Relaxed point defects in Y2O3 (Ia-3)

Each is one defect in a periodic cell, named by the atoms that it adds and removes. Nearby atoms may have rearranged, and its site needn't be the most stable one. Unless it was free, the lattice is the bulk crystal's, which may come from another functional.

One O vacancy (O47Y32), relaxed in r2SCAN:
79
Lattice="0 0 -10.6104 0 10.6104 0 10.6104 10.6104 -10.6104" pbc="T T T"
Y 10.607 18.571 -20.876
O 9.454 12.223 -19.941
O 9.332 17.076 -19.614
Y 10.268 10.612 -18.568
Y 7.961 18.561 -18.565
O 9.334 14.753 -17.525
O 9.454 19.615 -17.188
O 9.017 11.884 -17.07
O 6.912 17.193 -17.07
Y 7.951 10.274 -15.917
Y 7.967 15.578 -15.913
Y 5.332 13.281 -15.559
Y 10.607 18.566 -15.569
O 9.006 17.197 -14.752
O 6.927 11.898 -14.74
O 4.147 6.918 -14.641
O 6.465 9.007 -14.641
O 9.46 14.31 -14.638
O 9.335 9.456 -14.306
O 4.035 11.776 -14.349
O 6.592 14.768 -14.295
Y 4.962 5.307 -13.261
Y 2.654 7.954 -13.26
Y 7.957 7.961 -13.262
Y 5.651 10.618 -13.268
Y 7.961 13.269 -13.256
Y 10.267 15.92 -13.26
O 4.029 9.459 -12.225
O 9.341 11.774 -12.218
O 6.581 17.077 -12.215
O 6.462 12.225 -11.884
O 4.145 14.303 -11.885
O 9.448 17.527 -11.882
O 3.698 6.582 -11.774
O 6.914 9.34 -11.774
O 1.616 11.888 -11.765
O 9.004 14.645 -11.763
Y 5.309 7.957 -10.959
Y 10.607 13.265 -10.958
Y 2.648 4.972 -10.623
Y 2.652 10.265 -10.606
Y 7.964 10.954 -10.615
Y 7.953 16.258 -10.604
Y 5.301 13.262 -10.255
O 1.603 6.583 -9.453
O 4.128 8.981 -9.352
O 9.003 9.338 -9.448
O 3.701 11.88 -9.411
O 6.907 14.635 -9.438
O 1.149 3.709 -9.344
O 6.459 6.911 -9.332
O 4.015 4.161 -9.02
O 1.271 9.455 -9.002
O 6.589 11.753 -9.021
Y 2.621 2.679 -7.993
Y 0.335 5.313 -7.957
Y 2.647 7.96 -7.958
Y 5.014 10.562 -8
Y 7.942 13.252 -7.941
Y 5.64 15.909 -7.947
O 4.028 6.474 -6.912
O 6.591 9.433 -6.918
O 1.308 11.774 -6.915
O 1.156 6.916 -6.578
O 6.483 14.329 -6.551
O 1.596 4.04 -6.476
O 3.699 9.354 -6.479
Y 0.005 2.656 -5.647
Y 5.305 7.963 -5.649
Y 2.657 5.643 -5.309
Y 2.632 10.926 -5.292
O 3.71 4.036 -4.136
O 1.607 9.328 -4.141
O 1.156 1.599 -4.027
O 1.278 6.461 -3.697
Y 2.657 13.263 -2.659
Y 0.341 10.61 -2.646
O 1.275 4.142 -1.618
O 1.16 9.003 -1.271
